Relaxed surfaces of BiRuO4 (P21/c)

Miller indices refer to the conventional cell with roughly a = 7.6 Å, b = 5.4 Å, c = 7.6 Å, beta = 100.5°. A slab's termination, or an adsorbate's site, needn't be the most stable one. Unless it was free, the lattice is the bulk crystal's, which may come from another functional.

A (10-1) slab (16 Bi, 64 O and 16 Ru atoms), relaxed in r2SCAN:
96
Lattice="5.4677 0 0 0 19.0306 0 0 0 25.574" pbc="T T F"
O 2.1 4.54 6.524
O 2.1 14.055 6.524
O 5.208 1.064 7.477
O 5.208 10.579 7.477
O 3.342 7.748 7.648
O 3.343 17.263 7.648
Ru 1.351 5.072 7.922
O 5.269 5.975 7.851
Ru 1.352 14.588 7.922
O 5.269 15.491 7.851
Bi 1.312 9.37 8.187
Bi 1.312 18.885 8.186
Bi 4.312 2.578 8.542
Bi 4.312 12.093 8.542
O 0.888 3.62 9.039
O 0.888 13.135 9.039
Ru 4.048 6.959 9.068
Ru 4.048 16.475 9.068
O 2.53 5.673 9.237
O 2.53 15.188 9.237
O 2.506 1.329 9.393
O 2.506 10.845 9.393
O 0.135 8.157 9.534
O 0.135 17.672 9.534
O 5.353 1.624 10.163
O 5.354 11.139 10.163
O 2.977 8.1 10.261
O 2.978 17.615 10.261
O 4.76 5.785 10.617
O 4.761 15.3 10.617
Ru 1.501 2.557 10.664
Ru 1.501 12.072 10.665
O 3.204 3.448 10.86
O 3.204 12.963 10.86
Bi 1.278 6.957 11.27
Bi 1.278 16.473 11.27
Bi 3.88 0.231 11.461
Bi 3.88 9.746 11.461
O 0.56 3.674 11.871
O 0.56 13.189 11.871
O 1.805 1.258 12.042
Ru 4.282 4.585 11.998
O 1.805 10.774 12.042
Ru 4.282 14.101 11.998
O 0.076 8.483 12.38
O 0.076 17.998 12.38
O 2.826 5.688 12.572
O 2.826 15.203 12.572
O 2.642 8.526 13.002
O 2.642 18.042 13.002
O 5.392 5.731 13.194
O 5.392 15.247 13.194
O 3.663 3.44 13.532
O 3.663 12.956 13.532
Ru 1.186 0.113 13.576
Ru 1.186 9.628 13.576
O 4.908 1.025 13.703
O 4.908 10.54 13.703
Bi 1.588 4.467 14.113
Bi 1.588 13.983 14.113
Bi 4.19 7.257 14.304
Bi 4.19 16.772 14.304
O 2.264 1.251 14.714
O 2.263 10.766 14.714
Ru 3.967 2.142 14.91
Ru 3.967 11.657 14.909
O 0.707 8.429 14.957
O 0.707 17.945 14.957
O 2.49 6.114 15.313
O 2.491 15.629 15.313
O 0.114 3.074 15.411
O 0.114 12.59 15.411
O 5.332 6.057 16.04
O 5.333 15.572 16.04
O 2.962 3.369 16.181
O 2.962 12.884 16.181
O 2.938 8.541 16.337
O 2.938 18.056 16.337
O 4.58 1.079 16.535
Ru 1.419 7.255 16.506
O 4.58 10.594 16.535
Ru 1.42 16.77 16.506
Bi 1.155 2.121 17.032
Bi 1.155 11.636 17.032
Bi 4.156 4.844 17.388
Bi 4.156 14.359 17.387
O 0.198 8.239 17.723
Ru 4.116 9.142 17.652
O 0.199 17.754 17.723
Ru 4.116 18.657 17.652
O 2.125 6.466 17.926
O 2.126 15.981 17.926
O 0.26 3.635 18.097
O 0.26 13.15 18.097
O 3.368 0.159 19.05
O 3.368 9.674 19.05

A (11-1) slab (24 Bi, 96 O and 24 Ru atoms), relaxed in r2SCAN with the first 64 atoms held:
144
Lattice="9.3247 0 0 0.5058 16.295 0 0 0 26.7917" pbc="T T F"
O 3.509 5.244 11.235
O 8.188 5.234 11.214
O 3.778 13.382 11.214
O 8.424 13.392 11.235
O 5.772 6.484 11.261
O 1.363 14.631 11.261
Bi 4.684 2.516 11.37
Bi 1.141 5.221 11.438
Bi 9.599 10.663 11.37
Bi 6.056 13.368 11.438
O 0.053 1.253 11.546
O 4.968 9.4 11.546
O 2.316 2.492 11.572
O 6.962 2.503 11.593
O 7.231 10.64 11.572
O 2.552 10.65 11.593
Ru 7.563 6.858 11.935
Ru 3.153 15.005 11.935
O 2.817 7.974 12.426
O 7.732 16.122 12.426
O 9.431 7.089 12.508
O 5.022 15.237 12.508
Ru 1.222 1.906 12.988
O 0.441 3.751 13
Ru 6.137 10.054 12.988
O 5.356 11.898 13
O 2 0.167 13.126
O 6.916 8.314 13.126
O 4.912 3.866 13.238
Bi 4.405 6.064 13.175
O 0.503 12.013 13.238
Bi 9.321 14.212 13.175
Bi 7.538 3.607 13.617
O 7.031 5.805 13.554
Bi 3.129 11.754 13.617
O 2.622 13.953 13.554
O 5.028 1.356 13.666
O 0.619 9.504 13.666
O 2.178 5.92 13.792
Ru 1.397 7.765 13.804
O 7.093 14.068 13.792
Ru 6.312 15.912 13.804
O 2.513 2.582 14.284
O 7.428 10.729 14.284
O 9.127 1.696 14.366
O 4.717 9.844 14.366
Ru 4.381 2.813 14.857
Ru 9.296 10.961 14.857
O 6.975 0.271 15.245
O 0.303 7.178 15.219
O 4.982 7.168 15.199
O 2.566 8.418 15.245
O 0.572 15.316 15.199
O 5.218 15.326 15.219
Bi 1.478 4.45 15.354
Bi 7.259 7.155 15.422
Bi 6.393 12.598 15.354
Bi 2.85 15.303 15.422
O 6.171 3.187 15.531
O 1.762 11.334 15.531
O 3.756 4.437 15.577
O 8.435 4.427 15.557
O 4.025 12.574 15.557
O 8.671 12.584 15.577
O 0.712 5.53 6.799
O 5.627 13.679 6.799
O 4.62 0.107 7.433
O 2.217 3.181 7.36
O 9.535 8.254 7.433
O 7.132 11.329 7.36
Bi 4.303 3.183 7.668
Bi 9.218 11.33 7.668
Ru 1.574 4.844 8.051
Ru 6.489 12.992 8.051
O 3.443 5.135 8.33
O 8.358 13.282 8.33
O 6.004 6.179 8.579
O 1.595 14.326 8.58
Ru 9.416 8.087 9.139
Ru 5.006 16.235 9.139
O 3.677 1.88 9.176
O 8.592 10.027 9.176
O 8.099 2.073 9.34
O 0.734 6.33 9.306
O 3.69 10.22 9.34
O 5.649 14.478 9.306
Bi 7.584 4.195 9.351
Bi 3.174 12.343 9.352
O 0.885 3.839 9.515
O 5.801 11.987 9.515
Bi 1.348 1.616 9.674
O 5.412 3.95 9.71
Bi 6.263 9.764 9.674
O 1.003 12.098 9.709
Ru 4.673 5.963 9.781
O 3.844 7.589 9.757
Ru 9.588 14.111 9.781
O 8.759 15.737 9.757
O 5.76 0.66 10.272
O 1.35 8.808 10.272
O 7.88 7.961 10.375
O 3.471 16.108 10.375
Ru 7.607 0.906 10.833
Ru 3.198 9.054 10.833
Ru 8.746 0.617 15.959
Ru 4.336 8.765 15.959
O 4.063 1.71 16.416
O 8.979 9.858 16.417
O 1.269 0.864 16.52
O 6.184 9.011 16.52
O 8.1 2.082 17.034
Ru 7.271 3.708 17.01
O 3.691 10.229 17.034
Ru 2.861 11.855 17.01
O 6.531 5.721 17.082
Bi 1.271 8.054 17.118
O 2.122 13.868 17.082
Bi 6.186 16.202 17.118
O 1.733 5.832 17.277
O 6.649 13.979 17.277
Bi 4.36 5.476 17.44
Bi 9.275 13.623 17.44
O 1.885 3.341 17.486
O 3.844 7.598 17.451
O 6.8 11.488 17.486
O 8.76 15.746 17.451
O 8.266 7.791 17.616
O 3.857 15.939 17.615
Ru 2.528 1.584 17.653
Ru 7.443 9.731 17.653
O 5.939 3.493 18.212
O 1.53 11.64 18.212
O 8.501 4.536 18.461
O 4.091 12.684 18.461
Ru 1.045 4.826 18.741
Ru 5.96 12.974 18.741
Bi 7.641 6.488 19.124
Bi 3.231 14.636 19.124
O 2.409 1.416 19.359
O 0.402 6.489 19.432
O 7.324 9.564 19.359
O 5.317 14.637 19.432
O 1.907 4.14 19.993
O 6.823 12.288 19.993

A (110) slab (24 Bi, 96 O and 24 Ru atoms), relaxed in r2SCAN with the first 52 atoms held:
144
Lattice="7.5534 0 0 -2.971 18.2886 0 0 0 27.4853" pbc="T T F"
O 5.202 5.665 11.49
O 3.716 14.809 11.49
O 5.448 8.691 11.613
O 3.963 17.835 11.613
O 3.481 3.347 11.901
Ru -0.45 5.443 11.857
O 1.996 12.491 11.901
Ru -1.935 14.587 11.857
Ru 3.327 5.342 11.993
Ru 1.842 14.486 11.993
O 3.069 7.225 12.186
O 1.584 16.369 12.186
O 6.814 3.648 12.347
O 1.425 5.053 12.31
O 5.329 12.793 12.347
O -0.06 14.198 12.31
O 0.059 9.056 12.97
O -1.426 18.2 12.97
O 4.878 0.425 13.132
O 3.392 9.569 13.132
Bi 1.22 2.856 13.225
Bi -0.265 12.001 13.225
Bi 4.997 2.647 13.506
Bi 3.511 11.791 13.506
O -0.707 6.165 13.607
O -2.193 15.309 13.607
O 3.804 4.921 13.878
O 2.319 14.066 13.878
Bi 5.653 8.439 13.979
Bi 4.168 17.584 13.979
Bi 1.877 8.23 14.26
Bi 0.391 17.374 14.26
O 7.258 1.517 14.353
O 5.772 10.662 14.353
O 3.038 2.031 14.515
O 1.552 11.175 14.515
O 3.836 7.438 15.138
O 2.35 16.582 15.138
O 1.672 6.033 15.175
O 0.186 15.177 15.175
O 0.027 3.861 15.299
O -1.458 13.006 15.299
Ru -0.23 5.744 15.492
Ru -1.716 14.889 15.492
Ru 3.546 5.643 15.628
O -0.384 7.739 15.584
Ru 2.061 14.787 15.628
O -1.87 16.884 15.584
O 5.202 2.395 15.873
O 3.716 11.54 15.873
O 5.448 5.421 15.995
O 3.963 14.566 15.995
O 0.76 0.425 6.162
O -0.732 9.566 6.164
O 5.828 0.422 7.305
O 4.335 9.576 7.31
O 1.552 8.501 7.388
O 0.068 17.648 7.39
O 3.562 6.525 7.543
Ru -0.295 8.619 7.474
O 2.075 15.666 7.544
Ru -1.779 17.767 7.474
O -0.739 6.899 7.576
O -2.225 16.047 7.574
Ru 3.317 8.329 7.83
Ru 1.833 17.471 7.829
O 1.54 3.399 8.478
O 0.055 12.543 8.478
Bi 1.382 5.442 8.664
Bi -0.103 14.586 8.664
O 5.022 3.648 8.937
O 3.537 12.792 8.938
O 0.831 0.166 9.164
Bi 5.095 5.767 9.171
O -0.654 9.309 9.164
Bi 3.609 14.911 9.171
Bi -0.387 2.488 9.476
Bi -1.873 11.632 9.475
O 3.888 8.051 9.578
O 2.401 17.193 9.578
Bi 3.432 2.472 9.864
Bi 1.946 11.616 9.864
O -0.222 4.717 10
O -1.707 13.86 10
O 3.034 5.295 10.067
O 1.549 14.439 10.067
O 5.35 1.535 10.653
O 3.865 10.68 10.654
O 3.16 0.137 10.771
O 1.675 9.282 10.771
O 0.022 7.106 10.936
O -1.464 16.251 10.936
O 1.016 1.85 11.14
Ru -0.209 8.976 11.105
O -0.47 10.994 11.14
Ru -1.694 18.12 11.105
Ru 3.547 8.898 11.267
Ru 2.062 18.042 11.267
Ru 7.103 2.188 16.218
Ru 5.618 11.333 16.218
O 3.567 0.092 16.346
O 2.081 9.236 16.345
Ru 3.305 2.11 16.38
Ru 1.82 11.255 16.38
O 3.075 3.98 16.549
O 1.59 13.124 16.549
O 1.422 1.805 16.714
O -0.063 10.949 16.715
O 6.785 0.406 16.832
O 5.3 9.551 16.833
O 0.063 5.791 17.419
O -1.423 14.936 17.418
O 3.318 6.37 17.486
O 1.833 15.515 17.485
Bi -0.335 8.614 17.622
Bi -1.821 17.759 17.622
O 6.763 3.036 17.908
O 5.278 12.182 17.907
Bi 3.484 8.598 18.01
Bi 1.999 17.743 18.01
O 3.751 1.777 18.322
Bi 5.556 5.319 18.314
O 2.266 10.92 18.322
Bi 4.07 14.464 18.314
O 5.628 7.438 18.548
O 4.143 16.583 18.548
Bi 1.715 5.645 18.821
Bi 0.229 14.789 18.821
O 1.557 7.687 19.007
O 0.071 16.831 19.007
Ru -0.22 2.757 19.656
Ru -1.707 11.904 19.656
O 3.836 4.187 19.909
O -0.466 4.561 19.943
O 2.351 13.327 19.911
O -1.949 13.709 19.942
Ru 3.392 2.467 20.011
Ru 1.905 11.608 20.011
O 1.545 2.585 20.098
O 0.058 11.727 20.095
O 6.316 1.51 20.175
O 4.822 10.664 20.18
O 3.829 1.52 21.321
O 2.337 10.661 21.323

A (110) slab (24 Bi, 96 O and 24 Ru atoms), relaxed in r2SCAN with the first 52 atoms held:
144
Lattice="7.5534 0 0 -2.971 18.2886 0 0 0 27.4853" pbc="T T F"
O 5.202 5.665 11.49
O 3.716 14.809 11.49
O 5.448 8.691 11.613
O 3.963 17.835 11.613
O 3.481 3.347 11.901
Ru -0.45 5.443 11.857
O 1.996 12.491 11.901
Ru -1.935 14.587 11.857
Ru 3.327 5.342 11.993
Ru 1.842 14.486 11.993
O 3.069 7.225 12.186
O 1.584 16.369 12.186
O 6.814 3.648 12.347
O 1.425 5.053 12.31
O 5.329 12.793 12.347
O -0.06 14.198 12.31
O 0.059 9.056 12.97
O -1.426 18.2 12.97
O 4.878 0.425 13.132
O 3.392 9.569 13.132
Bi 1.22 2.856 13.225
Bi -0.265 12.001 13.225
Bi 4.997 2.647 13.506
Bi 3.511 11.791 13.506
O -0.707 6.165 13.607
O -2.193 15.309 13.607
O 3.804 4.921 13.878
O 2.319 14.066 13.878
Bi 5.653 8.439 13.979
Bi 4.168 17.584 13.979
Bi 1.877 8.23 14.26
Bi 0.391 17.374 14.26
O 7.258 1.517 14.353
O 5.772 10.662 14.353
O 3.038 2.031 14.515
O 1.552 11.175 14.515
O 3.836 7.438 15.138
O 2.35 16.582 15.138
O 1.672 6.033 15.175
O 0.186 15.177 15.175
O 0.027 3.861 15.299
O -1.458 13.006 15.299
Ru -0.23 5.744 15.492
Ru -1.716 14.889 15.492
Ru 3.546 5.643 15.628
O -0.384 7.739 15.584
Ru 2.061 14.787 15.628
O -1.87 16.884 15.584
O 5.202 2.395 15.873
O 3.716 11.54 15.873
O 5.448 5.421 15.995
O 3.963 14.566 15.995
O 0.911 0.486 6.131
O -0.58 9.632 6.133
O 6.037 0.219 7.217
O 4.544 9.372 7.22
O 3.514 6.497 7.549
O -0.691 6.97 7.498
O 1.61 8.631 7.5
Ru -0.245 8.682 7.475
O 2.027 15.64 7.55
O -2.172 16.114 7.497
Ru -1.729 17.827 7.476
O 0.127 17.781 7.506
Ru 3.379 8.319 7.832
Ru 1.896 17.463 7.833
O 1.55 3.412 8.475
O 0.064 12.555 8.475
Bi 1.394 5.459 8.667
Bi -0.091 14.602 8.667
O 5.024 3.64 8.939
O 3.538 12.783 8.939
O 0.817 0.184 9.159
Bi 5.095 5.756 9.178
O -0.668 9.328 9.159
Bi 3.609 14.899 9.178
Bi -0.369 2.51 9.488
Bi -1.855 11.653 9.487
O 3.859 7.982 9.593
O 2.373 17.123 9.594
Bi 3.423 2.485 9.861
Bi 1.938 11.628 9.862
O -0.218 4.718 9.999
O -1.704 13.861 9.999
O 3.04 5.273 10.057
O 1.555 14.417 10.058
O 5.353 1.508 10.619
O 3.867 10.653 10.621
O 3.157 0.14 10.78
O 1.671 9.285 10.779
O 0.018 7.107 10.927
O -1.468 16.251 10.927
O 1.017 1.854 11.147
Ru -0.21 8.974 11.11
O -0.469 10.998 11.147
Ru -1.696 18.118 11.111
Ru 3.538 8.897 11.273
Ru 2.052 18.042 11.273
Ru 7.112 2.189 16.213
Ru 5.627 11.333 16.212
O 3.566 0.088 16.339
O 2.08 9.232 16.338
Ru 3.307 2.112 16.375
Ru 1.822 11.257 16.375
O 3.079 3.98 16.558
O 1.594 13.124 16.558
O 1.426 1.802 16.706
O -0.06 10.946 16.706
O 6.783 0.433 16.864
O 5.297 9.579 16.866
O 0.057 5.814 17.428
O -1.429 14.958 17.427
O 3.315 6.368 17.487
O 1.83 15.513 17.486
Bi -0.326 8.601 17.624
Bi -1.812 17.747 17.623
O 6.791 3.104 17.892
O 5.307 12.252 17.891
Bi 3.466 8.576 17.998
Bi 1.981 17.721 17.999
O 3.764 1.759 18.326
Bi 5.555 5.33 18.307
O 2.28 10.902 18.326
Bi 4.07 14.476 18.308
O 5.626 7.446 18.546
O 4.141 16.591 18.546
Bi 1.703 5.627 18.819
Bi 0.217 14.773 18.819
O 1.547 7.674 19.01
O 0.062 16.82 19.01
Ru -0.282 2.767 19.654
Ru -1.77 11.912 19.653
O -0.418 4.59 19.936
O -1.902 13.735 19.936
Ru 3.342 2.404 20.01
O 1.487 2.455 19.985
O 3.788 4.116 19.987
Ru 1.854 11.548 20.009
O -0.001 11.594 19.979
O 2.298 13.261 19.988
O 6.107 1.714 20.266
O 4.613 10.867 20.269
O 3.677 1.454 21.353
O 2.185 10.6 21.355
